Relaxed point defects in Al2HfO5 (Cmcm)

Each is one defect in a periodic cell, named by the atoms that it adds and removes. Nearby atoms may have rearranged, and its site needn't be the most stable one. Unless it was free, the lattice is the bulk crystal's, which may come from another functional.

Fe in place of one Al atom (Al19FeHf10O50, charge -1, atomic moments summing to 3.9 μB), loosely relaxed in r2SCAN:
80
Lattice="0 -9.5151 0 0 0 10.2164 -9.086 -4.7576 0" pbc="T T T"
Al -3.664 -8.221 0.421
Al -5.424 -3.464 0.42
Al -7.263 -8.225 0.488
Fe -0.001 -8.196 0.506
Al -1.823 -3.465 0.495
O -9.084 -7.769 0.615
O -3.651 -2.941 0.65
O -7.151 -12.392 0.662
O -5.438 -7.699 0.651
O -1.936 -7.635 0.663
O -3.648 -9.895 1.133
O -5.44 -5.137 1.133
O -7.265 -9.9 1.158
O -9.083 -5.277 1.179
O -1.82 -5.142 1.16
O -1.829 -2.653 2.539
Hf -7.266 -11.308 2.56
Hf -3.629 -11.291 2.556
O -7.257 -7.412 2.554
Hf -1.822 -6.551 2.561
Hf -5.459 -6.534 2.557
Hf 0.001 -1.838 2.581
O -5.435 -12.119 2.696
O -3.652 -7.361 2.695
O -0.001 -7.351 2.79
O -3.618 -9.892 3.944
O -5.465 -5.134 3.945
O -7.257 -9.902 3.957
O -1.83 -5.144 3.958
O -0.002 -0.411 3.954
O -7.25 -12.465 4.515
O -5.472 -7.699 4.485
O -1.836 -7.708 4.514
O -0.002 -2.98 4.496
O -3.611 -2.942 4.483
Al -7.267 -8.223 4.629
Al -3.644 -8.188 4.59
Al 0 -8.2 4.594
Al -1.819 -3.468 4.636
Al -5.442 -3.43 4.59
Al -7.275 -10.833 5.591
Al -3.623 -10.804 5.588
Al -1.812 -6.076 5.591
Al -5.462 -6.046 5.589
Al -0.001 -1.291 5.612
O -5.435 -11.305 5.748
O -7.271 -6.56 5.74
O -3.649 -6.548 5.749
O -1.815 -1.803 5.743
O -0.001 -6.55 5.765
O -3.653 -9.118 6.24
O -0.001 -9.108 6.227
O -5.432 -4.359 6.241
O -7.256 -9.141 6.265
O -1.831 -4.385 6.268
Hf -3.651 -7.714 7.629
O -5.469 -6.867 7.645
Hf -5.437 -2.956 7.629
O 0 -2.176 7.603
O -3.617 -2.11 7.649
Hf -9.084 -12.503 7.69
O -7.252 -11.668 7.66
Hf -7.264 -7.737 7.652
O -1.833 -6.911 7.663
Hf -1.822 -2.98 7.655
O 0 -9.242 8.939
O -3.634 -9.131 9.03
O -5.453 -4.374 9.029
O -7.193 -9.119 9.06
O -1.893 -4.36 9.064
O 0 -6.41 9.45
O -5.422 -11.314 9.529
O -3.666 -6.557 9.53
O -7.267 -6.586 9.582
O -1.818 -1.827 9.585
Al -7.267 -10.808 9.715
Al -3.627 -10.814 9.706
Al -5.459 -6.055 9.706
Al -1.82 -6.049 9.717
Al 0.001 -1.319 9.763

Fe in place of one Al atom (Al19FeHf10O50, charge +1, atomic moments summing to 3.9 μB), loosely relaxed in r2SCAN:
80
Lattice="0 -9.5151 0 0 0 10.2164 -9.086 -4.7576 0" pbc="T T T"
Al -7.293 -8.243 0.419
Fe 0 -8.205 0.413
Al -1.792 -3.486 0.423
Al -3.703 -8.212 0.546
Al -5.384 -3.454 0.546
O -7.287 -12.483 0.616
O -5.532 -7.718 0.643
O -1.799 -7.725 0.617
O -3.555 -2.96 0.642
O -9.085 -7.68 0.671
O -7.312 -9.919 1.102
O -1.774 -5.161 1.104
O -9.083 -5.122 1.102
O -3.593 -9.907 1.178
O -5.494 -5.15 1.178
O -5.452 -12.122 2.368
O -3.634 -7.365 2.369
Hf -7.26 -11.281 2.532
Hf -1.827 -6.524 2.533
Hf -3.641 -11.291 2.577
Hf -5.444 -6.534 2.578
Hf -0.001 -1.804 2.592
O -7.264 -7.365 2.684
O 0 -7.334 2.73
O -1.823 -2.609 2.68
O -7.211 -9.875 3.909
O -1.874 -5.118 3.91
O -0.001 -0.372 3.925
O -3.677 -9.897 3.991
O -5.409 -5.14 3.991
O -7.22 -12.442 4.462
Al 0 -8.181 4.542
O -5.383 -7.691 4.486
O -1.866 -7.685 4.462
O -3.703 -2.934 4.485
O -0.001 -2.94 4.473
Al -7.244 -8.175 4.572
Al -1.842 -3.418 4.573
Al -3.625 -8.245 4.72
Al -5.462 -3.488 4.721
Al -7.25 -10.783 5.519
Al -1.836 -6.026 5.521
Al -3.661 -10.824 5.626
Al -5.425 -6.067 5.627
Al -0.001 -1.3 5.595
O -7.246 -6.561 5.72
O 0 -6.552 5.734
O -1.841 -1.804 5.72
O -5.481 -11.325 5.822
O -3.605 -6.567 5.822
O -7.261 -9.123 6.215
O 0 -9.104 6.198
O -1.825 -4.366 6.216
O -3.619 -9.147 6.324
O -5.468 -4.389 6.325
Hf -7.27 -7.73 7.611
Hf 0 -7.727 7.589
Hf -1.817 -2.973 7.613
O 0 -2.123 7.574
Hf -3.636 -7.736 7.717
O -5.453 -6.898 7.675
Hf -5.449 -2.978 7.718
O -3.632 -2.139 7.678
O -7.28 -11.662 7.821
O -1.806 -6.903 7.821
O -0.001 -9.189 8.944
O -7.313 -9.142 9.014
O -1.773 -4.385 9.017
O -3.665 -9.132 9.111
O -5.421 -4.374 9.111
O -7.301 -6.578 9.54
O -1.784 -1.82 9.543
O -5.419 -11.339 9.634
O -3.668 -6.581 9.634
O -0.001 -6.601 9.611
Al -7.23 -10.832 9.667
Al -1.857 -6.074 9.669
Al 0 -1.326 9.68
Al -3.6 -10.821 9.751
Al -5.486 -6.063 9.752

Fe in place of one Al atom (Al19FeHf10O50, charge +3, atomic moments summing to 3.8 μB), loosely relaxed in r2SCAN:
80
Lattice="0 -9.5151 0 0 0 10.2164 -9.086 -4.7576 0" pbc="T T T"
Al -7.308 -8.237 0.424
Al -1.779 -3.477 0.431
Al -3.721 -8.22 0.537
Fe -0.001 -8.168 0.522
Al -5.366 -3.467 0.53
O -7.283 -12.509 0.556
O -1.802 -7.752 0.559
O -5.541 -7.716 0.641
O -3.549 -2.958 0.644
O -9.084 -7.662 0.706
O -7.28 -9.918 1.091
O -1.809 -5.16 1.094
O -3.607 -9.908 1.163
O -5.485 -5.152 1.161
O -9.084 -5.097 1.162
O -0.001 -7.376 2.303
O -5.466 -12.14 2.378
O -3.62 -7.381 2.369
Hf -7.258 -11.275 2.507
Hf -1.829 -6.518 2.51
Hf -3.638 -11.312 2.557
Hf -5.447 -6.553 2.556
Hf -0.001 -1.796 2.649
O -7.268 -7.368 2.7
O -1.819 -2.613 2.694
O -7.266 -9.886 3.902
O -1.817 -5.129 3.905
O -3.66 -9.895 3.963
O -5.419 -5.139 3.961
O 0.001 -0.372 4.008
O -7.31 -12.443 4.419
O -1.777 -7.687 4.421
O -5.373 -7.696 4.466
O -3.712 -2.936 4.468
O -0.001 -2.936 4.502
Al -7.244 -8.177 4.561
Al -1.839 -3.418 4.563
Al 0 -8.25 4.727
Al -3.59 -8.237 4.682
Al -5.496 -3.479 4.676
Al -7.273 -10.77 5.519
Al -1.813 -6.012 5.523
Al -3.677 -10.835 5.62
Al -5.411 -6.073 5.613
O -7.226 -6.561 5.725
O -1.858 -1.801 5.727
Al -0.001 -1.327 5.659
O -5.51 -11.347 5.781
O -3.576 -6.59 5.783
O 0 -6.568 5.796
O -7.248 -9.114 6.214
O -1.844 -4.355 6.215
O -3.622 -9.152 6.297
O -0.001 -9.135 6.346
O -5.469 -4.392 6.29
Hf -7.265 -7.721 7.616
Hf -1.822 -2.963 7.617
O 0 -2.101 7.573
Hf -3.636 -7.739 7.701
Hf 0 -7.67 7.662
O -5.441 -6.887 7.701
Hf -5.45 -2.986 7.699
O -3.645 -2.128 7.7
O -7.268 -11.645 7.838
O -1.818 -6.883 7.834
O -7.322 -9.129 9.014
O -1.764 -4.368 9.019
O -3.675 -9.148 9.089
O -0.002 -9.093 9.136
O -5.404 -4.391 9.086
O -7.313 -6.561 9.544
O -1.775 -1.803 9.549
O -5.419 -11.359 9.639
O -3.665 -6.601 9.641
O -0.001 -6.582 9.647
Al -7.215 -10.818 9.65
Al -3.601 -10.841 9.712
Al -5.49 -6.081 9.713
Al -1.868 -6.057 9.653
Al 0 -1.32 9.738

Fe in place of one Al atom (Al19FeHf10O50, charge -3, atomic moments summing to 3.7 μB), loosely relaxed in r2SCAN:
80
Lattice="0 -9.5151 0 0 0 10.2164 -9.086 -4.7576 0" pbc="T T T"
Al -7.267 -8.236 0.381
Al -1.821 -3.48 0.383
O -7.136 -12.35 0.554
Al -3.675 -8.138 0.561
O -5.509 -7.647 0.648
O -1.949 -7.594 0.557
Al -5.41 -3.382 0.559
O -0.002 -2.992 0.626
O -3.577 -2.888 0.652
Fe 0.001 -8.057 0.768
O -7.148 -9.855 1.054
O -1.939 -5.099 1.055
O -3.603 -9.858 1.202
O -9.084 -5.263 1.242
O -5.484 -5.102 1.198
Hf -7.477 -11.305 2.432
Hf -1.607 -6.55 2.434
O -5.458 -12.121 2.475
O -3.628 -7.358 2.474
Hf -3.677 -11.293 2.597
Hf -5.412 -6.535 2.593
Hf 0 -1.872 2.623
O -7.235 -7.391 2.706
O -1.853 -2.636 2.708
O -9.085 -12.416 2.957
O -7.231 -9.928 3.908
O -1.855 -5.173 3.911
O -3.671 -9.902 4.001
O -5.415 -5.144 3.999
O 0 -0.492 4.014
O -7.225 -12.494 4.545
Al -7.244 -8.233 4.545
O -5.392 -7.713 4.488
O -1.861 -7.737 4.546
Al -1.841 -3.477 4.545
O -3.695 -2.956 4.489
O 0.001 -3.041 4.516
Al 0 -8.274 4.648
Al -3.612 -8.22 4.668
Al -5.476 -3.461 4.666
Al -7.276 -10.838 5.501
Al -1.811 -6.082 5.503
Al -3.654 -10.832 5.642
Al -5.432 -6.072 5.639
Al 0 -1.351 5.636
O -7.244 -6.577 5.681
O -1.84 -1.82 5.68
O -5.473 -11.305 5.791
O 0.001 -6.571 5.781
O -3.616 -6.548 5.793
O -7.242 -9.155 6.208
O -1.844 -4.397 6.209
O -3.641 -9.135 6.306
O 0 -9.146 6.268
O -5.448 -4.377 6.305
O 0 -2.192 7.438
O -5.478 -6.878 7.526
O -3.608 -2.122 7.512
Hf -7.266 -7.735 7.569
Hf -1.821 -2.978 7.569
Hf -3.656 -7.707 7.692
Hf -0.001 -7.75 7.748
Hf -5.429 -2.949 7.691
O -7.242 -11.691 7.771
O -1.844 -6.933 7.765
O -0.002 -9.228 8.969
O -7.208 -9.113 8.97
O -1.88 -4.355 8.97
O -3.661 -9.091 9.113
O -5.422 -4.334 9.111
O -0.002 -6.376 9.412
O -5.332 -11.271 9.516
O -7.296 -6.565 9.527
O -3.749 -6.513 9.517
O -1.793 -1.807 9.526
Al -7.257 -10.818 9.665
Al -1.832 -6.06 9.667
Al -3.592 -10.749 9.802
Al -5.493 -5.995 9.794
Al -0.001 -1.238 9.831

Fe in place of one Al atom (Al19FeHf10O50, charge -2, atomic moments summing to 3.1 μB), loosely relaxed in r2SCAN:
80
Lattice="0 -9.5151 0 0 0 10.2164 -9.086 -4.7576 0" pbc="T T T"
Al -3.687 -8.226 0.387
Al -5.401 -3.469 0.388
Al -7.278 -8.221 0.477
Al -1.807 -3.459 0.488
O -7.086 -12.38 0.617
O -5.45 -7.693 0.627
O -2.002 -7.621 0.619
O -3.639 -2.935 0.624
O -9.082 -7.732 0.657
Fe 0 -8.005 0.821
O -7.238 -9.883 1.139
O -3.659 -9.898 1.106
O -5.43 -5.141 1.108
O -1.847 -5.125 1.142
O -9.084 -5.207 1.265
Hf -7.331 -11.361 2.494
Hf -3.649 -11.293 2.534
Hf -1.756 -6.602 2.496
Hf -5.438 -6.536 2.538
O -1.838 -2.638 2.545
O -7.249 -7.397 2.568
Hf 0 -1.83 2.618
O -5.446 -12.125 2.701
O -3.64 -7.365 2.704
O 0 -7.425 2.988
O -7.273 -9.924 3.931
O -3.626 -9.894 3.923
O -1.812 -5.165 3.934
O -5.456 -5.137 3.926
O -0.003 -0.437 4.013
O -5.466 -7.709 4.468
O -3.617 -2.95 4.463
O -0.004 -3 4.499
O -7.229 -12.488 4.558
Al -7.26 -8.245 4.599
Al -3.644 -8.186 4.57
O -1.856 -7.73 4.558
Al -1.827 -3.49 4.609
Al -5.441 -3.429 4.571
Al 0 -8.223 4.668
Al -7.281 -10.844 5.551
Al -3.621 -10.796 5.558
Al -1.805 -6.086 5.553
Al -5.464 -6.04 5.562
O -7.249 -6.569 5.72
O -1.84 -1.812 5.724
Al -0.001 -1.319 5.655
O -5.419 -11.297 5.752
O 0 -6.561 5.785
O -3.663 -6.538 5.752
O -7.239 -9.152 6.245
O -3.667 -9.117 6.227
O -5.417 -4.359 6.228
O -0.001 -9.131 6.28
O -1.849 -4.396 6.251
O 0 -2.197 7.467
Hf -7.274 -7.746 7.631
Hf -3.649 -7.699 7.611
Hf -1.813 -2.988 7.638
Hf -5.437 -2.942 7.613
O -7.251 -11.673 7.687
O -5.484 -6.874 7.667
O -1.834 -6.915 7.689
O -3.602 -2.116 7.678
Hf 0 -7.76 7.753
O 0 -9.219 8.99
O -7.228 -9.116 9.046
O -3.647 -9.129 9.001
O -5.442 -4.372 9.002
O -1.858 -4.357 9.053
O -5.399 -11.295 9.491
O -3.69 -6.538 9.491
O -0.001 -6.427 9.477
O -7.3 -6.574 9.573
O -1.784 -1.815 9.578
Al -7.26 -10.817 9.709
Al -3.612 -10.814 9.67
Al -5.475 -6.055 9.672
Al -1.827 -6.058 9.712
Al -9.085 -5.983 9.862

Fe in place of one Al atom (Al19FeHf10O50, charge +2, atomic moments summing to 2.9 μB), loosely relaxed in r2SCAN:
80
Lattice="0 -9.5151 0 0 0 10.2164 -9.086 -4.7576 0" pbc="T T T"
Al -7.3 -8.236 0.421
Al -1.786 -3.478 0.426
Al -3.731 -8.228 0.529
Fe -0.001 -8.171 0.514
Al -5.356 -3.47 0.528
O -7.286 -12.509 0.553
O -1.801 -7.752 0.555
O -5.542 -7.717 0.645
O -3.546 -2.959 0.644
O 0.001 -2.907 0.696
O -7.285 -9.919 1.092
O -1.801 -5.162 1.095
O -9.084 -5.103 1.15
O -3.597 -9.909 1.17
O -5.492 -5.152 1.17
O 0 -7.378 2.298
O -5.464 -12.124 2.361
O -3.623 -7.367 2.361
Hf -7.253 -11.277 2.504
Hf -1.834 -6.52 2.507
Hf -3.635 -11.295 2.568
Hf -5.449 -6.537 2.568
Hf -0.001 -1.801 2.642
O -7.268 -7.364 2.698
O -1.818 -2.61 2.692
O -7.268 -9.887 3.9
O -1.817 -5.13 3.902
O -3.662 -9.897 3.976
O -5.423 -5.14 3.976
O -0.001 -0.37 3.998
O -7.308 -12.444 4.416
O -1.777 -7.687 4.417
O -5.378 -7.697 4.476
O -3.707 -2.939 4.476
O -0.001 -2.938 4.492
Al -7.242 -8.176 4.57
Al -1.844 -3.419 4.571
Al 0.001 -8.251 4.722
Al -3.605 -8.245 4.697
Al -5.482 -3.488 4.696
Al -7.266 -10.772 5.516
Al -1.82 -6.015 5.519
Al -3.664 -10.829 5.61
Al -5.422 -6.072 5.609
Al -0.001 -1.327 5.648
O -7.244 -6.565 5.73
O -1.843 -1.808 5.73
O -5.51 -11.345 5.778
O -3.576 -6.587 5.779
O 0.001 -6.573 5.79
O -7.261 -9.12 6.213
O -1.826 -4.363 6.214
O -3.606 -9.149 6.303
O 0 -9.136 6.341
O -5.483 -4.392 6.302
Hf -7.266 -7.721 7.612
Hf -1.82 -2.964 7.614
O 0 -2.097 7.603
Hf -3.636 -7.749 7.705
Hf 0 -7.67 7.659
O -5.442 -6.899 7.673
Hf -5.448 -2.992 7.705
O -3.643 -2.14 7.673
O -7.27 -11.647 7.84
O -1.816 -6.887 7.838
O -7.321 -9.128 9.015
O -1.766 -4.37 9.018
O -3.686 -9.138 9.095
O -0.001 -9.095 9.127
O -5.398 -4.381 9.094
O -7.305 -6.558 9.543
O -1.781 -1.8 9.546
O -5.416 -11.351 9.64
O -3.67 -6.593 9.64
O -0.001 -6.581 9.645
Al -7.211 -10.816 9.652
Al -3.601 -10.822 9.745
Al -5.485 -6.065 9.744
Al -1.876 -6.058 9.654
Al 0 -1.328 9.717

Fe in place of one Al atom (Al39FeHf20O100, atomic moments summing to 4.8 μB), loosely relaxed in r2SCAN:
160
Lattice="5.4516 -4.7576 -10.2164 7.2688 0 10.2164 1.8172 -14.2727 0" pbc="T T T"
Fe 7.268 -17.759 -9.704
O 5.451 -5.254 -9.085
O 5.454 -12.149 -7.667
Hf 7.273 -11.313 -7.665
O 7.279 -7.418 -7.663
Hf 5.452 -6.611 -7.65
O 7.266 -16.889 -7.563
O 5.433 -14.66 -6.263
O 9.1 -14.66 -6.262
O 7.275 -9.913 -6.264
O 5.451 -5.164 -6.288
O 7.272 -12.477 -5.752
O 9.096 -17.23 -5.742
O 5.452 -7.732 -5.745
O 3.617 -2.956 -5.74
Al 7.266 -17.728 -5.632
Al 5.452 -12.977 -5.595
Al 9.091 -12.977 -5.596
Al 7.278 -8.227 -5.595
Al 5.445 -15.587 -4.625
Al 9.085 -15.587 -4.624
Al 3.638 -10.83 -4.618
Al 7.274 -10.829 -4.625
Al 5.453 -6.065 -4.637
Al 9.087 -6.066 -4.628
O 7.265 -16.086 -4.484
O 10.905 -16.084 -4.474
O 5.458 -11.332 -4.479
O 9.09 -11.334 -4.48
O 3.636 -6.576 -4.482
O 7.268 -6.576 -4.482
O 10.902 -18.653 -3.964
O 5.456 -13.898 -3.959
O 9.085 -13.897 -3.959
O 3.634 -9.14 -3.955
O 7.275 -9.14 -3.958
O 5.449 -4.378 -3.984
Hf 10.896 -17.25 -2.569
O 9.077 -16.412 -2.574
Hf 5.461 -12.494 -2.565
Hf 9.089 -12.495 -2.562
O 3.646 -11.66 -2.577
O 7.277 -11.65 -2.571
O 10.903 -11.651 -2.561
Hf 3.638 -7.732 -2.561
Hf 7.267 -7.735 -2.561
Hf 10.893 -7.748 -2.559
O 5.453 -6.888 -2.566
O 9.082 -6.894 -2.561
Hf 1.819 -2.99 -2.564
Hf 5.449 -2.984 -2.577
O 3.633 -2.14 -2.566
O 5.457 -13.897 -1.16
O 9.075 -13.892 -1.159
O 12.701 -13.886 -1.158
O 3.659 -9.129 -1.158
O 7.276 -9.134 -1.158
O 10.889 -9.147 -1.158
O 1.831 -4.39 -1.161
O 5.452 -4.381 -1.168
O 9.08 -4.382 -1.163
O 7.266 -16.091 -0.652
O 10.885 -16.08 -0.666
O 1.819 -11.278 -0.71
O 5.469 -11.323 -0.663
O 9.086 -11.335 -0.644
O 12.721 -11.328 -0.64
O 3.639 -6.574 -0.644
O 7.268 -6.573 -0.646
O 10.895 -6.589 -0.64
O 1.822 -1.832 -0.644
Al 5.452 -15.586 -0.495
Al 9.075 -15.579 -0.5
Al 12.708 -15.569 -0.497
Al 3.648 -10.811 -0.494
Al 7.277 -10.819 -0.493
Al 10.901 -10.831 -0.489
Al 1.822 -6.073 -0.491
Al 5.453 -6.066 -0.495
Al 9.083 -6.069 -0.492
Al 5.482 -12.979 0.471
Al 9.088 -12.979 0.481
Al 12.722 -12.972 0.483
Al 3.638 -8.215 0.482
Al 7.269 -8.219 0.481
Al 10.895 -8.233 0.481
Al 1.824 -3.476 0.478
Al 5.447 -3.464 0.471
Al 9.054 -3.463 0.467
O 12.655 -17.18 0.644
O 7.274 -12.468 0.638
O 10.903 -12.474 0.635
O 3.699 -12.423 0.646
O 12.72 -7.759 0.627
O 1.82 -7.714 0.629
O 5.455 -7.711 0.634
O 9.081 -7.714 0.635
O 3.637 -2.958 0.631
O 7.26 -2.954 0.63
O 5.453 -14.664 1.146
O 9.082 -14.667 1.144
O 12.733 -14.657 1.15
O 7.269 -9.906 1.149
O 1.831 -5.158 1.149
O 5.453 -5.148 1.143
O 9.083 -5.147 1.146
O 3.625 -9.899 1.151
O 10.891 -9.916 1.151
O 3.639 -7.392 2.548
Hf 9.086 -6.552 2.548
Hf 5.454 -6.548 2.547
Hf 3.635 -1.795 2.548
O 10.89 -16.901 2.579
Hf 9.078 -16.063 2.55
Hf 12.706 -16.058 2.559
O 9.087 -12.153 2.554
O 5.462 -12.142 2.582
Hf 3.645 -11.301 2.56
Hf 7.274 -11.303 2.557
Hf 10.904 -11.313 2.555
O 7.27 -7.389 2.551
O 10.894 -7.418 2.553
O 5.447 -2.635 2.552
O 9.081 -14.662 3.945
O 9.083 -5.152 3.947
O 5.452 -5.149 3.948
O 3.64 -0.394 3.947
O 7.275 -9.905 3.956
O 10.903 -9.913 3.956
O 7.275 -12.468 4.472
O 10.905 -12.472 4.47
O 5.455 -7.713 4.465
O 9.084 -7.714 4.469
O 3.637 -2.956 4.469
O 7.259 -2.956 4.47
Al 5.457 -12.974 4.612
Al 9.087 -12.976 4.617
Al 7.269 -8.219 4.621
Al 10.895 -8.229 4.624
Al 5.45 -3.463 4.619
Al 9.076 -3.461 4.612
Al 7.269 -10.825 5.598
Al 5.453 -6.069 5.585
Al 9.086 -6.069 5.586
Al 7.264 -1.306 5.584
O 9.088 -11.33 5.748
O 7.268 -6.572 5.741
O 5.452 -1.817 5.75
O 10.891 -16.088 5.751
O 9.084 -13.894 6.248
O 7.269 -9.135 6.261
O 5.445 -4.385 6.255
O 9.081 -4.384 6.252
O 7.262 -11.659 7.646
Hf 9.087 -12.487 7.651
Hf 7.269 -7.731 7.656
O 9.089 -6.896 7.656
O 7.264 -2.161 7.685
O 9.085 -13.951 8.996
Al 7.267 -1.362 9.694
